Relaxed structures: amorphous SiO2/HfO2 with an oxide layer of 75% Ba and 25% Mo

Each slab has the added oxide between SiO2 below and HfO2 above. Learned potentials melted, quenched and relaxed it. DFT then relaxed only its middle, for up to 12 steps.

A slab (Ba6Hf24Mo2O108Si24), relaxed in r2SCAN:
164
Lattice="10.5 0 0 0 10.5 0 0 0 30" pbc="T T F"
O 0.076 7.246 5.149
O 2.615 6.814 5.324
O 3.907 4.44 5.729
O 7.717 6.801 5.678
O 5.443 2.107 5.815
O 1.752 9.341 5.79
O 6.523 4.466 5.866
Si 1.427 7.761 5.9
O 3.986 0.092 5.975
O 5.176 6.732 5.967
Si 9.23 7.217 6.078
Si 3.738 6.014 6.157
O 6.92 10.473 6.161
Si 5.208 3.607 6.292
O 9.103 8.836 6.263
Si 6.545 5.991 6.434
Si 5.449 0.635 6.495
Si 2.524 10.424 6.722
O 1.488 1.186 6.948
Si 8.323 10.082 6.931
O 9.348 0.839 7.133
O 9.539 5.99 7.122
O 10.342 3.313 7.162
O 1.266 7.563 7.517
Si 0.108 1.765 7.643
O 3.376 6.123 7.742
O 5.057 3.62 7.909
Si 10.142 4.735 7.942
O 5.37 0.556 8.114
O 6.45 5.825 8.084
O 2.964 9.984 8.241
O 7.96 9.428 8.358
Si 2.001 6.512 8.513
O 1.083 5.178 8.553
Si 5.653 4.68 8.972
Si 4.172 0.146 9.12
O 0.333 1.848 9.192
O 9.182 4.516 9.212
O 3.422 1.486 9.788
O 6.758 3.79 9.807
O 4.522 5.094 10.014
O 2.183 7.004 10.047
Si 8.013 9.838 10.003
O 4.411 9.624 10.344
Si 8.274 3.916 10.371
O 6.97 0.386 10.529
O 9.562 10.485 10.528
Si 10.175 1.483 10.596
O 7.97 8.347 10.727
O 8.988 2.553 10.934
Si 2.72 1.782 11.218
O 1.073 1.7 11.49
Si 4.238 4.635 11.523
O 8.135 4.913 11.633
O 3.29 3.288 11.674
Si 2.351 7.013 11.665
Si 3.96 9.654 11.917
O 3.448 5.893 12.136
O 2.77 8.511 12.116
O 3.267 0.636 12.223
Si 7.911 8.082 12.332
O 5.595 4.478 12.386
O 1.091 6.489 12.519
Si 7.002 5.276 12.732
O 6.788 6.895 12.693
O 9.313 7.406 12.866
Ba 6.707 1.167 12.973
O 5.113 9.495 12.96
O 7.941 9.477 13.086
Si 10.406 6.546 13.66
O 10.055 4.99 13.969
Ba 10.172 9.919 14.042
O 9.086 2.459 14.134
O 7.455 4.66 14.147
Ba 2.205 4.202 14.236
Si 8.896 3.966 14.674
O 4.389 2.718 14.964
O 2.966 6.53 15.007
O 0.37 7.307 15.009
Ba 4.85 8.146 15.081
O 1.763 1.757 15.503
O 7.787 7.729 15.476
O 7.873 0.012 15.556
O 4.036 0.094 15.934
Mo 3.456 1.708 16.077
O 8.945 4.051 16.26
Hf 1.812 6.748 16.485
Mo 7.882 9.047 16.572
Ba 9.778 1.648 16.787
O 2.111 4.769 16.773
O 9.662 9.328 17.015
O 6.108 9.169 17.113
O 2.916 8.207 17.27
O 3.653 2.459 17.718
Ba 6.295 3.988 17.678
O 8.276 2.724 18.612
O 7.939 8.197 18.613
O 0.709 2.886 18.677
Hf 2.431 4.148 18.74
O 4.162 5.252 18.671
O 7.896 0.149 18.811
O 0.882 0.158 18.772
O 8.08 5.444 18.781
O 0.776 5.475 18.796
O 0.769 8.107 18.823
O 4.337 10.327 18.933
Hf 2.49 9.283 18.962
Hf 6.2 9.456 19.13
Hf 9.609 4.141 19.211
Hf 9.651 9.301 19.197
O 5.956 2.425 19.938
O 5.856 7.729 20.015
O 2.739 2.593 20.198
O 2.835 7.773 20.228
Hf 0.886 1.526 20.32
Hf 7.847 1.602 20.273
Hf 4.369 6.316 20.341
Hf 7.781 6.664 20.257
Hf 4.333 1.357 20.352
Hf 0.859 6.739 20.357
O 9.526 7.846 20.597
O 9.632 2.687 20.699
O 2.518 5.265 20.741
O 2.524 0.074 20.795
O 6.16 0.066 20.839
O 9.65 0.138 20.761
O 6.14 5.374 20.835
O 9.638 5.37 20.835
O 0.86 6.5 22.442
O 4.343 6.5 22.444
O 7.854 6.494 22.44
O 7.854 1.248 22.459
O 0.857 1.253 22.461
O 4.348 1.252 22.461
O 7.855 3.966 22.645
O 0.858 9.225 22.644
O 4.354 9.225 22.644
O 7.855 9.221 22.638
O 0.856 3.97 22.654
O 4.355 3.971 22.654
Hf 2.605 5.088 22.933
Hf 6.106 5.082 22.928
Hf 9.605 5.081 22.928
Hf 2.606 10.344 22.942
Hf 6.106 10.338 22.936
Hf 9.607 10.338 22.937
Hf 0.855 2.501 24.049
Hf 4.355 2.501 24.048
Hf 7.855 2.499 24.044
Hf 0.857 7.748 24.029
Hf 4.354 7.75 24.029
Hf 7.856 7.747 24.024
O 2.604 1.206 24.424
O 6.106 1.203 24.414
O 9.605 1.201 24.416
O 2.604 6.455 24.407
O 6.104 6.454 24.395
O 9.607 6.451 24.396
O 6.108 3.647 24.467
O 9.602 3.646 24.466
O 2.605 3.65 24.467
O 2.606 8.898 24.461
O 6.107 8.894 24.456
O 9.604 8.891 24.454

A slab (Ba6Hf24Mo2O108Si24), relaxed in r2SCAN:
164
Lattice="10.5 0 0 0 10.5 0 0 0 30" pbc="T T F"
O 1.272 0.677 5.346
O 3.287 2.171 5.313
O 3.533 9.895 5.257
O 3.229 7.18 5.607
O 9.991 2.781 5.7
O 2.45 4.68 5.824
Si 2.821 0.724 5.86
O 9.232 0.253 6.049
O 5.011 3.895 6.001
Si 0.002 1.269 6.107
O 7.404 2.807 6.156
Si 3.462 3.5 6.22
Si 3.416 8.642 6.288
Si 2.376 6.126 6.518
Si 8.826 3.444 6.628
O 8.62 5.064 6.727
O 0.836 6.633 6.68
Si 6.089 3.212 7.004
O 1.993 8.897 7.084
O 4.726 8.61 7.221
O 7.237 9.408 7.175
Si 8.752 9.887 7.349
O 6.768 6.92 7.42
O 3.221 0.674 7.466
O 9.786 8.64 7.521
Si 0.744 7.982 7.61
O 0.48 1.343 7.667
O 5.498 1.942 7.826
O 3.233 3.182 7.819
Si 7.53 5.58 7.843
Si 6.188 8.374 7.839
O 3.021 6.167 8.033
O 6.457 4.384 8.055
O 9.069 2.975 8.17
Si 3.953 1.817 8.368
O 8.807 0.345 8.668
Si 9.789 1.639 8.727
O 8.382 5.935 9.171
O 1.184 7.61 9.166
O 5.865 8.586 9.43
Si 2.413 6.561 9.487
O 3.935 1.566 9.943
O 10.412 1.774 10.174
O 3.655 7.271 10.287
O 1.789 5.352 10.353
Si 5.248 7.57 10.539
O 6.252 6.313 10.598
Si 7.933 6.569 10.604
O 8.308 8.066 10.933
Si 4.16 2.199 11.461
O 3.091 3.422 11.517
O 5.684 2.776 11.642
Si 10 2.231 11.685
O 8.385 2.528 11.707
Si 1.799 4.372 11.658
O 8.51 5.564 11.745
O 0.416 3.565 11.9
O 5.267 8.187 12.078
Ba 1.882 9.947 12.289
O 3.784 1.055 12.504
O 10.339 1 12.641
Si 7.009 2.715 12.614
Ba 8.132 9.84 12.697
O 1.982 5.292 12.977
O 4.531 5.826 13.231
Si 8.081 5.521 13.296
Si 5.438 7.152 13.347
O 7.234 4.104 13.481
O 6.894 1.501 13.643
O 6.991 6.766 13.586
Si 3.195 5.33 14.052
O 9.227 5.63 14.365
O 2.72 9.22 14.518
O 4.99 7.944 14.689
O 3.45 3.924 14.794
Ba 4.704 0.677 14.929
O 9.437 9.851 15.044
O 2.78 6.573 15.055
Si 3.445 8.072 15.36
Ba 9.157 3.219 15.567
O 6.832 9.826 15.782
O 1.147 3.952 16.099
Ba 0.203 6.6 16.381
Mo 8.428 9.964 16.468
Mo 2.758 3.57 16.713
Ba 6.504 6.583 16.732
O 3.397 1.87 16.82
O 3.667 8.322 16.91
O 8.768 1.152 17.047
O 3.859 4.925 17.111
O 8.659 5.066 17.124
O 8.802 8.316 17.156
O 2.227 3.474 18.508
O 2.381 6.673 18.84
O 7.619 10.082 18.765
O 2.39 10.185 18.814
O 4.89 10.23 18.815
O 7.573 3.089 18.858
O 10.085 3.128 18.893
O 4.952 6.673 18.893
O 10.151 6.688 18.945
O 4.729 3.175 19.036
O 7.623 6.734 18.972
Hf 3.535 8.453 19.049
O 10.109 10.141 18.98
Hf 3.649 1.34 19.118
Hf 8.77 4.862 19.117
Hf 8.803 1.413 19.23
Hf 3.636 5.046 19.266
Hf 8.839 8.405 19.348
O 2.118 1.566 20.436
Hf 6.223 3.14 20.412
Hf 0.895 3.228 20.425
Hf 1.008 6.677 20.433
Hf 6.205 10.144 20.387
Hf 1.021 10.204 20.39
Hf 6.242 6.695 20.476
O 2.127 4.884 20.643
O 7.312 4.889 20.604
O 2.116 8.444 20.579
O 7.348 1.358 20.654
O 4.808 1.343 20.841
O 4.813 8.451 20.785
O 7.374 8.466 20.765
O 10.096 1.448 20.88
O 10.084 4.91 20.86
O 4.838 4.992 20.899
O 10.129 8.406 20.921
O 5.98 3.177 22.541
O 5.981 6.678 22.538
O 5.979 10.179 22.541
O 0.733 3.171 22.558
O 0.732 6.673 22.558
O 0.731 10.17 22.555
O 3.455 3.177 22.739
O 8.706 3.179 22.746
O 3.452 6.676 22.735
O 8.709 6.681 22.747
O 3.452 10.174 22.736
O 8.705 10.183 22.748
Hf 4.572 1.426 23.022
Hf 9.823 1.429 23.042
Hf 4.571 4.928 23.022
Hf 9.823 4.929 23.042
Hf 4.571 8.426 23.02
Hf 9.823 8.432 23.041
Hf 1.992 3.173 24.137
Hf 7.233 3.18 24.129
Hf 1.991 6.674 24.137
Hf 7.233 6.681 24.127
Hf 1.99 10.172 24.135
Hf 7.231 10.181 24.13
O 0.7 1.423 24.511
O 5.941 1.433 24.498
O 0.695 4.922 24.515
O 5.94 4.934 24.496
O 0.696 8.43 24.514
O 5.94 8.431 24.494
O 3.142 1.423 24.554
O 8.383 1.433 24.564
O 3.138 4.928 24.554
O 8.38 4.931 24.559
O 3.139 8.421 24.554
O 8.38 8.432 24.56

A slab (Ba6Hf24Mo2O108Si24), relaxed in r2SCAN:
164
Lattice="10.5 0 0 0 10.5 0 0 0 30" pbc="T T F"
O 6.418 1.572 5.315
O 6.151 4.342 5.341
O 4.098 6.416 5.316
O 1.29 6.825 5.361
O 8.534 3.008 5.488
O 9.166 7.465 5.461
O 7.341 9.453 5.622
O 0.769 2.7 5.887
Si 6.956 3.012 5.885
Si 5.498 5.743 5.949
O 6.619 6.899 5.893
O 4.811 10.078 5.88
O 10.021 4.987 5.95
Si 6.309 0.128 6.075
Si 10.364 6.546 6.091
Si 2.75 7.057 6.055
Si 7.791 7.989 6.175
O 2.642 0.963 6.345
Si 9.867 3.431 6.296
O 2.774 8.665 6.286
Si 3.431 10.082 6.709
Si 2.055 2.389 6.843
O 3.116 3.634 6.864
O 2.64 6.227 7.449
O 6.863 2.955 7.518
O 5.06 5.32 7.455
O 6.517 0.387 7.66
O 10.346 6.828 7.702
Si 3.524 4.917 7.808
O 8.091 8.083 7.783
O 9.66 3.035 7.87
O 3.594 10.123 8.316
O 1.585 2.335 8.402
Si 6.589 1.735 8.545
Si 9.029 7.041 8.622
O 8.13 5.674 8.796
Si 0.221 2.834 9.064
O 5.194 2.085 9.291
O 3.441 4.754 9.421
O 7.704 1.541 9.682
O 1.296 9.288 9.706
Si 2.919 9.493 9.67
O 3.679 8.053 9.849
O 10.294 1.654 10.036
O 0.409 4.153 9.975
O 6.098 6.792 9.95
O 9.666 7.577 9.992
Si 7.109 5.494 10.122
O 6.508 3.973 10.373
O 9.146 9.933 10.443
Si 8.936 1.008 10.555
Si 10.453 8.88 10.618
Si 5.478 2.681 10.78
Si 4.905 7.546 10.775
O 3.414 10.481 10.858
Si 3.6 4.884 11.03
O 4.296 3.494 11.522
O 5.641 1.266 11.641
Si 0.697 4.368 11.557
O 7.787 5.8 11.564
O 4.312 6.24 11.599
O 5.38 8.893 11.638
O 2.201 4.827 11.802
Si 4.642 10.433 11.937
O 8.722 1.463 12.102
O 10.281 5.529 12.136
O 0.198 8.804 12.164
O 0.422 3 12.418
Si 8.798 5.397 12.752
Si 9.511 2.481 13.15
O 8.609 3.848 13.257
Ba 8.605 9.329 13.37
O 4.101 10.498 13.419
O 8.688 6.487 13.923
Ba 2.309 1.96 14.345
O 9.926 1.619 14.409
O 4.927 3.025 14.593
O 6.443 0.551 15.201
O 10.141 8.822 15.379
Ba 4.61 9.334 15.614
O 2.462 7.578 15.691
Mo 5.675 2.048 15.839
O 1.872 4.135 15.813
O 1.9 10.215 15.842
Hf 8.622 6.445 15.913
Ba 4.148 5.352 16.014
O 6.928 5.404 16.003
O 7.309 8.052 16.056
O 7.466 2.607 16.171
Mo 1.187 8.656 16.249
O 4.239 1.223 16.587
O 9.316 4.606 16.584
Ba 9.252 0.891 16.817
O 0.065 6.889 16.984
Hf 0.745 4.644 17.276
O 5.465 3.357 17.417
Hf 7.379 4.136 17.466
O 5.235 6.599 18.045
Hf 6.951 8.012 18.004
O 0.647 2.783 18.11
O 1.2 9.031 18.124
O 8.139 6.303 18.246
O 8.703 8.981 18.342
O 2.369 5.328 18.416
O 5.591 9.414 18.416
O 8.465 2.676 18.662
Hf 10.178 7.72 18.897
Ba 3.416 2.45 19.07
O 10.338 5.675 19.368
O 6.63 4.569 19.757
Hf 5.084 6.113 19.899
Hf 10.455 2.42 19.966
O 1.133 0.71 20.058
Hf 8.342 5.806 20.239
O 6.586 7.504 20.175
O 6.214 0.888 20.295
Hf 7.427 2.391 20.34
Hf 1.769 5.585 20.303
O 1.27 7.695 20.283
Hf 2.098 9.54 20.279
Hf 5.593 9.5 20.371
O 3.809 0.066 20.494
O 1.212 3.764 20.622
O 3.804 4.669 20.625
O 8.986 1.136 20.716
O 9.152 7.561 20.728
O 4.013 7.815 20.666
O 8.997 3.961 20.817
O 2.456 2.44 22.36
O 7.705 2.44 22.363
O 2.456 5.942 22.36
O 7.705 5.941 22.363
O 2.456 9.44 22.36
O 7.706 9.438 22.362
O 4.985 2.439 22.558
O 10.233 2.437 22.562
O 4.985 5.938 22.557
O 10.233 5.936 22.561
O 4.984 9.439 22.557
O 10.234 9.437 22.559
Hf 3.873 0.69 22.845
Hf 9.123 0.685 22.847
Hf 3.873 4.19 22.843
Hf 9.121 4.186 22.848
Hf 3.872 7.689 22.843
Hf 9.121 7.686 22.848
Hf 1.209 2.436 23.947
Hf 6.458 2.438 23.948
Hf 1.209 5.936 23.948
Hf 6.458 5.938 23.948
Hf 1.21 9.435 23.947
Hf 6.457 9.438 23.947
O 2.506 0.688 24.317
O 7.755 0.687 24.32
O 2.504 4.188 24.316
O 7.754 4.19 24.321
O 2.506 7.689 24.319
O 7.755 7.689 24.322
O 0.064 0.685 24.373
O 5.313 0.689 24.369
O 0.064 4.187 24.375
O 5.313 4.19 24.371
O 0.065 7.686 24.372
O 5.314 7.689 24.369

A slab (Ba6Hf24Mo2O108Si24), relaxed in r2SCAN:
164
Lattice="10.5 0 0 0 10.5 0 0 0 30" pbc="T T F"
O 5.259 4.156 5.441
O 2.559 4.74 5.371
O 4.433 6.752 5.385
O 10.474 4.151 5.708
Si 4.066 5.213 5.819
O 2.59 8.597 5.817
O 5.955 1.586 5.926
O 5.133 9.379 5.881
O 7.864 3.404 6.119
O 10.284 9.016 6.096
Si 4.122 8.143 6.224
Si 6.244 3.152 6.305
Si 1.242 4.993 6.323
O 0.971 6.608 6.354
O 7.634 10.082 6.382
Si 6.064 0.06 6.539
Si 1.165 8.214 6.525
Si 9.262 3.897 6.783
Si 8.955 9.348 7.021
O 3.843 5.244 7.418
O 9.126 5.378 7.425
O 8.441 7.936 7.595
O 4.256 7.725 7.822
O 5.896 3.523 7.851
O 1.379 4.453 7.874
O 5.434 0.229 8.039
O 9.848 2.943 7.997
O 1.408 8.662 8.058
O 6.817 6.023 8.198
O 9.446 10.3 8.235
Si 8.358 6.497 8.275
Si 3.867 6.323 8.612
Si 6.134 4.733 8.912
Si 0.545 3.571 8.972
O 4.04 1.75 9.447
O 2.551 6.617 9.429
Si 1.633 7.957 9.519
O 7.207 0.36 9.612
Si 5.511 0.777 9.616
O 4.894 5.561 9.643
Si 8.784 0.212 9.669
O 1.532 2.517 9.69
O 8.633 6.482 9.882
O 7.062 4.092 10.054
O 10.488 4.622 10.058
O 9.459 1.582 10.323
O 0.413 7.315 10.357
O 2.363 9.068 10.372
Si 2.899 2.143 10.51
O 4.894 9.957 10.454
Si 9.994 6.03 10.666
O 9.2 9.559 10.743
O 5.869 1.851 10.927
Si 3.477 9.833 11.245
Si 6.639 3.164 11.318
O 2.738 0.797 11.464
O 3.085 3.336 11.639
Ba 6.04 7.826 11.767
Si 9.339 2.033 11.869
O 7.969 2.821 12.157
O 9.73 5.69 12.243
O 5.81 4.207 12.26
O 10.451 3.047 12.447
Si 9.212 9.572 12.378
O 3.777 9.07 12.61
O 9.402 0.712 12.822
O 7.797 9.045 12.932
O 10.421 8.846 13.104
Si 2.715 3.73 13.184
Si 10.421 4.522 13.195
O 1.512 4.85 13.256
O 3.901 4.681 13.884
Ba 1.827 10.428 13.878
Mo 5.79 4.544 14.103
O 6.644 6.066 14.109
O 2.472 2.498 14.172
O 6.669 3.127 14.539
O 9.717 4.391 14.637
Ba 8.88 8.056 15.094
Ba 8.845 1.781 15.51
O 0.111 10.228 15.775
O 4.294 0.372 15.878
O 7.11 10.244 15.931
O 5.195 4.655 16.056
O 0.362 6.532 16.054
Ba 2.918 6.673 16.211
Ba 3.353 2.662 16.584
O 5.144 8.303 16.552
O 7.878 4.457 16.698
Hf 9.868 5.062 16.683
Mo 5.558 9.973 16.7
O 0.597 3.561 17.102
Si 6.354 4.474 17.22
Hf 0.432 9.776 17.62
O 9.367 8.456 17.77
O 5.973 3.03 17.945
O 2.003 8.47 17.905
O 9.756 0.924 18.198
O 6.062 5.699 18.214
O 1.836 0.799 18.251
O 5.677 0.139 18.437
O 9.451 5.827 18.666
O 2.552 5.957 18.739
Hf 0.588 2.59 18.84
O 2.611 2.868 19.335
O 9.212 2.835 19.591
Hf 9.322 7.88 19.624
O 5.809 8.02 19.646
Hf 2.345 7.794 19.722
O 0.148 9.464 19.837
Hf 5.956 2.772 19.928
Hf 9.224 0.612 20.123
Hf 2.607 0.751 20.11
Hf 5.897 6.053 20.119
O 3.525 9.472 20.11
O 7.979 9.461 20.107
O 0.685 4.203 20.259
O 4.642 4.25 20.266
O 7.195 4.255 20.337
Hf 2.665 4.729 20.261
Hf 9.187 4.728 20.3
Hf 5.892 9.788 20.258
O 0.638 7.046 20.636
O 0.681 1.393 20.693
O 4.436 1.448 20.672
O 7.341 1.387 20.675
O 3.903 6.684 20.738
O 7.881 6.686 20.692
O 2.394 0.22 22.328
O 5.892 0.221 22.328
O 9.395 0.22 22.329
O 2.392 5.471 22.327
O 5.893 5.471 22.327
O 9.395 5.471 22.326
O 2.393 2.746 22.52
O 5.893 2.746 22.523
O 9.391 2.747 22.52
O 2.392 7.998 22.519
O 5.893 7.997 22.522
O 9.393 7.997 22.52
Hf 0.641 1.631 22.81
Hf 4.143 1.631 22.811
Hf 7.642 1.632 22.811
Hf 0.642 6.881 22.809
Hf 4.142 6.882 22.809
Hf 7.642 6.882 22.809
Hf 2.393 4.217 23.91
Hf 5.893 4.218 23.91
Hf 9.393 4.218 23.91
Hf 2.393 9.467 23.911
Hf 5.894 9.468 23.912
Hf 9.394 9.467 23.912
O 0.644 0.262 24.285
O 4.143 0.261 24.286
O 7.643 0.26 24.285
O 0.642 3.07 24.333
O 4.143 3.07 24.336
O 7.642 3.07 24.338
O 0.642 5.512 24.283
O 4.142 5.512 24.283
O 7.645 5.511 24.283
O 0.643 8.319 24.335
O 4.142 8.32 24.335
O 7.643 8.319 24.337

A slab (Ba6Hf24Mo2O108Si24), relaxed in r2SCAN:
164
Lattice="10.5 0 0 0 10.5 0 0 0 30" pbc="T T F"
O 8.712 0.802 5.303
O 0.924 1.578 5.417
O 3.571 0.845 5.47
O 9.361 3.34 5.545
O 3.072 6.178 5.458
O 2.744 3.464 5.558
O 8.337 8.736 5.744
O 6.132 10.405 5.701
Si 9.87 1.815 5.882
O 0.664 5.128 5.866
O 4.128 8.732 5.928
Si 2.43 1.911 5.986
O 8.807 6.131 5.954
Si 7.721 10.218 6.046
Si 2.249 4.91 6.107
Si 4.583 10.281 6.227
Si 9.651 4.77 6.288
Si 3.612 7.319 6.514
Si 8.448 7.494 6.784
O 4.711 6.505 7.393
O 9.931 1.533 7.486
O 7.008 7.413 7.478
O 2.352 7.602 7.524
O 2.51 1.845 7.614
O 2.392 4.998 7.731
O 7.852 10.403 7.658
O 4.439 0.126 7.83
O 9.295 4.494 7.861
O 9.434 7.773 8.062
O 7.606 2.42 8.155
O 6.715 4.896 8.242
Si 8.604 1.15 8.339
Si 6.062 6.389 8.253
Si 3.667 1.329 8.632
Si 7.96 3.932 8.613
Si 2.115 6.365 8.563
O 4.771 2.489 9.008
O 0.697 6.545 9.22
Si 9.923 7.427 9.558
O 5.793 6.869 9.76
O 8.778 0.68 9.866
O 3.026 6.409 9.914
O 3.064 0.778 10.042
O 2.884 3.756 10.006
O 8.252 3.917 10.211
Si 4.423 3.363 10.336
O 10.112 8.869 10.326
O 0.303 4.192 10.534
O 9.114 6.36 10.489
O 5.418 4.54 10.86
Si 8.927 9.895 10.886
Si 9.369 4.826 11.043
Si 1.715 3.75 11.133
O 7.678 8.858 11.068
Si 5.578 6.164 11.189
Si 2.742 6.429 11.529
Si 3.093 1.283 11.627
O 4.376 2.359 11.629
O 1.75 2.28 11.802
O 4.279 6.58 12.06
O 6.824 6.569 12.122
O 1.647 7.367 12.128
O 2.289 4.909 12.15
O 9.231 0.118 12.27
Si 7.526 8.005 12.487
Ba 7.715 2.245 12.608
O 9.215 4.559 12.591
O 3.049 0.215 12.759
Ba 0.88 9.529 13.008
O 8.889 7.823 13.375
O 6.771 8.991 13.532
O 5.332 1.509 14.11
Ba 0.532 5.836 14.19
Ba 4.284 3.945 14.26
O 5.594 6.56 14.83
Mo 8.188 9.23 14.892
O 7.153 3.058 15.034
O 9.919 9.42 15.144
O 7.53 0.448 15.244
O 2.001 3.667 15.204
Si 6.37 1.669 15.33
O 2.891 6.784 15.283
Ba 3.433 0.194 15.775
Mo 4.435 6.812 16.114
O 7.747 8.134 16.094
Ba 7.711 5.209 16.298
O 10.402 4.698 16.44
Si 1.038 3.471 16.475
O 5.441 1.562 16.643
O 0.516 1.934 16.597
O 4.818 8.542 16.565
O 4.881 5.074 16.685
O 1.612 3.79 17.999
O 1.252 10.139 18.244
O 6.642 3.427 18.317
O 3.943 6.819 18.288
O 6.444 6.761 18.302
O 9.207 6.771 18.333
O 1.215 6.885 18.325
O 9.232 10.222 18.356
O 6.476 10.28 18.427
O 3.972 10.396 18.368
Hf 10.451 1.36 18.486
O 4.115 3.257 18.548
O 9.46 3.28 18.507
Hf 5.369 1.583 18.714
Hf 0.054 5.147 18.662
Hf 5.322 8.606 18.694
Hf 5.28 4.995 18.772
Hf 0.052 8.532 18.779
O 1.493 1.647 19.786
Hf 2.646 3.342 19.876
Hf 7.973 3.313 19.899
Hf 2.609 6.827 19.872
Hf 7.851 6.785 19.894
Hf 2.626 10.341 19.859
Hf 7.882 10.3 19.909
O 6.792 1.6 20.146
O 1.476 5.066 20.136
O 6.763 5.062 20.204
O 6.759 8.515 20.156
O 1.482 8.568 20.211
O 9.291 1.472 20.319
O 3.987 5.12 20.344
O 9.285 5.102 20.33
O 4.013 8.567 20.287
O 3.987 1.513 20.376
O 9.28 8.537 20.352
O 2.862 3.3 22.013
O 8.116 3.318 22.012
O 2.867 6.789 22.018
O 8.119 6.817 22.011
O 2.861 10.312 22.022
O 8.114 10.306 22.02
O 0.139 3.311 22.214
O 5.391 3.309 22.2
O 0.146 6.812 22.211
O 5.392 6.805 22.202
O 0.14 10.308 22.227
O 5.386 10.31 22.216
Hf 4.27 1.56 22.502
Hf 9.527 1.561 22.505
Hf 4.271 5.055 22.496
Hf 9.526 5.064 22.498
Hf 4.278 8.555 22.5
Hf 9.527 8.558 22.509
Hf 1.61 3.307 23.601
Hf 6.855 3.313 23.593
Hf 1.61 6.803 23.603
Hf 6.86 6.809 23.593
Hf 1.611 10.307 23.61
Hf 6.858 10.31 23.601
O 0.46 1.561 24.035
O 2.901 1.56 23.979
O 5.708 1.566 24.026
O 8.146 1.567 23.967
O 2.9 5.046 23.973
O 0.457 5.061 24.03
O 5.705 5.06 24.022
O 8.147 5.067 23.963
O 0.462 8.553 24.04
O 2.902 8.55 23.967
O 5.711 8.556 24.024
O 8.15 8.559 23.976

A slab (Ba6Hf24Mo2O108Si24), relaxed in r2SCAN:
164
Lattice="10.5 0 0 0 10.5 0 0 0 30" pbc="T T F"
O 4.519 5.859 5.235
O 4.384 8.617 5.337
O 6.736 7.377 5.374
O 4.951 3.143 5.57
O 8.844 5.83 5.713
O 5.227 0.574 5.772
Si 5.155 7.275 5.758
O 8.979 3.137 5.911
O 2.621 10.382 6.024
O 0.638 4.596 6.169
Si 4.517 4.554 6.226
Si 4.161 9.939 6.243
Si 8.043 7.101 6.309
O 8.569 0.456 6.418
Si 9.541 4.578 6.428
O 9.036 8.365 6.371
O 1.422 2.11 6.479
Si 5.426 1.963 6.587
Si 8.461 1.982 6.933
O 3.075 4.313 6.92
Si 1.624 3.633 7.033
Si 1.598 0.597 7.06
O 6.899 2.22 7.152
Si 9.264 9.726 7.207
O 5.689 4.797 7.333
O 0.322 10.137 7.252
O 5.017 7.252 7.385
O 7.51 6.721 7.807
O 4.508 1.939 7.941
O 4.37 9.854 7.883
O 9.303 4.631 8.062
Si 6.006 6.187 8.105
O 9.339 2.092 8.315
O 2.257 0.732 8.538
O 1.1 3.578 8.586
Si 3.866 0.668 8.724
O 8.564 9.489 8.675
Si 10.008 3.449 8.947
O 5.723 6.053 9.67
Ba 2.421 6.085 10.114
O 6.768 8.345 10.23
Si 8.087 9.272 10.209
O 4.229 0.779 10.258
O 9.847 3.49 10.523
Si 5.656 7.302 10.826
O 7.664 0.2 10.86
O 9.357 8.554 10.917
O 4.172 7.818 10.953
O 1.679 3.768 11.664
Ba 7.385 4.158 11.735
O 0.545 1.432 11.818
O 3.834 5.1 11.789
Si 4.128 0.936 11.883
Si 0.25 3.031 11.91
O 0.826 6.967 11.94
O 6.29 6.613 12.136
Si 10.307 8.165 12.186
O 3.977 2.494 12.294
O 2.845 0.114 12.42
O 5.472 0.211 12.425
Si 7.072 0.557 12.36
Si 3.102 3.909 12.567
O 0.617 9.463 12.706
Si 1.296 0.414 12.863
O 7.293 2.03 12.862
O 9.856 3.509 13.111
O 7.963 10.11 13.342
O 9.29 7.795 13.419
Ba 3.223 7.379 13.536
Si 6.476 6.437 13.814
O 7.655 5.365 13.879
O 2.763 4.215 14.085
O 6.79 7.987 14.227
Si 8.199 8.75 14.192
O 1.218 0.975 14.35
O 5.093 6.055 14.477
Ba 10.142 5.522 14.732
Ba 8.825 1.57 15.242
O 8.745 9.168 15.616
Ba 4.534 4.049 16.026
O 1.34 7.499 15.99
O 0.707 3.02 16.233
Hf 1.73 1.184 16.356
O 3.794 1.518 16.422
O 2.762 9.585 16.366
O 7.61 6.674 16.451
O 6.242 9.88 16.612
O 7.287 3.92 16.674
O 10.48 0.374 16.792
O 9.758 4.982 17.323
O 3.26 6.382 17.299
Hf 7.645 8.623 17.295
Hf 4.532 10.406 17.346
Mo 2.294 7.988 17.371
Si 0.038 3.55 17.603
Mo 7.469 5.35 17.696
O 9.455 2.481 18.248
O 5.809 5.551 18.21
O 3.915 8.683 18.305
O 1.664 1.439 18.448
O 1.132 9.047 18.485
O 8.799 7.121 18.62
O 8.671 9.815 18.62
O 1.112 4.102 18.717
Hf 10.429 0.455 18.802
O 4.299 3.537 18.924
O 6.602 8.194 18.971
O 4.984 0.467 19.192
Hf 3.639 5.505 19.233
O 1.7 6.734 19.197
O 8.216 4.756 19.394
Hf 10.22 5.801 19.367
Hf 4.879 2.184 20.231
Hf 8.418 8.532 20.228
Hf 4.987 8.759 20.195
Hf 8.7 2.98 20.338
O 4.529 6.828 20.254
Hf 1.624 2.874 20.421
Hf 1.34 8.375 20.448
O 10.328 1.776 20.489
O 6.865 2.399 20.453
O 10.254 9.699 20.67
O 2.835 4.578 20.835
O 10.102 7.206 20.761
O 3.082 9.36 20.822
O 3.096 1.755 20.935
O 10.219 4.404 20.875
O 6.758 9.566 20.942
O 1.43 3.237 22.502
O 4.922 3.235 22.503
O 8.417 3.235 22.504
O 1.426 8.493 22.477
O 4.92 8.488 22.481
O 8.418 8.49 22.478
O 1.429 0.52 22.675
O 4.931 0.518 22.678
O 8.426 0.518 22.676
O 1.426 5.763 22.687
O 4.922 5.761 22.698
O 8.422 5.76 22.693
Hf 3.174 4.645 22.989
Hf 6.671 4.647 22.991
Hf 10.175 4.649 22.985
Hf 3.178 9.901 22.957
Hf 6.677 9.9 22.96
Hf 10.177 9.903 22.956
Hf 1.429 1.979 24.079
Hf 4.929 1.979 24.082
Hf 8.427 1.979 24.081
Hf 1.425 7.241 24.066
Hf 4.922 7.241 24.073
Hf 8.424 7.241 24.068
O 3.171 8.533 24.435
O 6.671 8.534 24.436
O 10.173 8.533 24.427
O 3.18 0.829 24.494
O 6.681 0.83 24.499
O 10.178 0.831 24.494
O 3.176 3.273 24.464
O 6.671 3.275 24.465
O 10.176 3.274 24.455
O 3.171 6.091 24.51
O 6.674 6.094 24.508
O 10.176 6.093 24.502
